Relaxed crystal structures

TlYCdTe3 (R3m), relaxed in r2SCAN+rVV10:
{"group": "R3m", "cell": {"a": 4.484, "c": 35.573}, "sites": [["Te", "3a", 0, 0, 0], ["Y", "3a", 0, 0, 0.3819], ["Te", "3a", 0, 0, 0.7618], ["Cd", "3a", 0, 0, 0.8408], ["Te", "3a", 0, 0, 0.2058], ["Tl", "3a", 0, 0, 0.6038]]}

Ag2Y2MgTe5 (R3m), relaxed in r2SCAN+rVV10:
{"group": "R3m", "cell": {"a": 4.479, "c": 54.75}, "sites": [["Te", "3a", 0, 0, 0], ["Y", "3a", 0, 0, 0.699], ["Te", "3a", 0, 0, 0.3956], ["Mg", "3a", 0, 0, 0.4477], ["Te", "3a", 0, 0, 0.1303], ["Ag", "3a", 0, 0, 0.1801], ["Te", "3a", 0, 0, 0.8677], ["Y", "3a", 0, 0, 0.5667], ["Te", "3a", 0, 0, 0.2631], ["Ag", "3a", 0, 0, 0.3129]]}

TlZnScTe3 (R3m), relaxed in r2SCAN+rVV10:
{"group": "R3m", "cell": {"a": 4.253, "c": 34.855}, "sites": [["Te", "3a", 0, 0, 0], ["Sc", "3a", 0, 0, 0.3806], ["Te", "3a", 0, 0, 0.7594], ["Zn", "3a", 0, 0, 0.8348], ["Te", "3a", 0, 0, 0.1959], ["Tl", "3a", 0, 0, 0.5999]]}

Ag2Lu2MgTe5 (R3m), relaxed in r2SCAN+rVV10:
{"group": "R3m", "cell": {"a": 4.411, "c": 55.087}, "sites": [["Te", "3a", 0, 0, 0], ["Lu", "3a", 0, 0, 0.698], ["Te", "3a", 0, 0, 0.3938], ["Mg", "3a", 0, 0, 0.4454], ["Te", "3a", 0, 0, 0.1291], ["Ag", "3a", 0, 0, 0.1783], ["Te", "3a", 0, 0, 0.8679], ["Lu", "3a", 0, 0, 0.566], ["Te", "3a", 0, 0, 0.2615], ["Ag", "3a", 0, 0, 0.3107]]}

Ag2La2MgTe5 (R3m), relaxed in r2SCAN+rVV10:
{"group": "R3m", "cell": {"a": 4.63, "c": 54.391}, "sites": [["Te", "3a", 0, 0, 0], ["La", "3a", 0, 0, 0.7011], ["Te", "3a", 0, 0, 0.3996], ["Mg", "3a", 0, 0, 0.4522], ["Te", "3a", 0, 0, 0.1326], ["Ag", "3a", 0, 0, 0.1835], ["Te", "3a", 0, 0, 0.8671], ["La", "3a", 0, 0, 0.5681], ["Te", "3a", 0, 0, 0.2664], ["Ag", "3a", 0, 0, 0.3172]]}
